Relaxed point defects in YTaPt6 (P4/mmm)

Each is one defect in a periodic cell, named by the atoms that it adds and removes. Nearby atoms may have rearranged, and its site needn't be the most stable one. Unless it was free, the lattice is the bulk crystal's, which may come from another functional.

One interstitial S atom (Pt48STa8Y8), relaxed in r2SCAN with the lattice free:
65
Lattice="-8.0626 -8.0626 0 8.0626 0 -8.2679 16.1252 -16.1251 -16.5358" pbc="T T T"
Ta 16.1 -20.129 -20.789
Ta 12.111 -20.142 -20.641
Ta 16.113 -16.14 -20.641
Pt 18.143 -14.109 -20.635
Pt 12.112 -22.172 -18.752
Pt 18.143 -16.14 -18.752
Pt 16.112 -14.109 -18.752
Pt 18.143 -12.079 -18.752
Pt 14.127 -20.15 -18.75
Pt 16.121 -18.156 -18.75
Pt 12.103 -18.126 -18.75
Pt 14.097 -16.132 -18.75
Pt 10.081 -22.172 -16.574
Y 12.107 -20.145 -16.573
Pt 10.081 -18.142 -16.555
Pt 14.112 -18.141 -16.558
Y 16.116 -16.136 -16.573
Pt 14.113 -14.109 -16.555
Y 16.116 -12.083 -16.573
Y 12.051 -16.08 -16.538
Pt 10.081 -14.109 -15.679
Pt 6.043 -20.15 -14.36
Pt 8.059 -18.134 -14.36
Pt 6.056 -16.131 -14.36
Pt 12.102 -10.085 -14.36
Pt 10.081 -16.225 -14.171
Pt 7.965 -14.109 -14.171
Pt 12.196 -14.109 -14.171
Pt 10.081 -11.994 -14.171
Ta 12.124 -8.09 -12.521
Pt 6.049 -18.141 -12.417
Pt 5.994 -14.109 -12.403
Ta 8.051 -12.079 -12.373
Pt 10.081 -10.023 -12.403
Pt 4.057 -14.109 -10.637
Pt 10.081 -8.086 -10.637
Pt 8.042 -6.047 -10.637
Pt 10.081 -4.008 -10.637
Pt 6.034 -12.087 -10.482
Pt 4.04 -10.093 -10.482
Pt 8.059 -10.063 -10.482
Pt 6.064 -8.069 -10.482
S 2.018 -14.109 -9.533
Y 0.048 -16.08 -8.271
Y 0.048 -12.139 -8.271
Y 3.988 -12.139 -8.271
Pt 2.018 -10.077 -8.287
Pt 6.049 -10.078 -8.29
Y 4.045 -8.074 -8.305
Pt 6.048 -6.047 -8.287
Pt -2.007 -12.088 -6.092
Pt -0.004 -10.085 -6.092
Pt -2.02 -8.069 -6.092
Pt 2.018 -8.083 -6.138
Pt -0.018 -6.047 -6.138
Pt 4.054 -6.047 -6.138
Pt 2.018 -4.011 -6.138
Pt 4.04 -2.009 -6.092
Ta -0.025 -8.09 -4.253
Pt 2.018 -6.047 -4.338
Ta 4.062 -4.003 -4.253
Pt -2.013 -10.078 -4.149
Ta -4.014 -8.077 -4.105
Pt -1.958 -6.047 -4.135
Pt 2.018 -2.071 -4.135
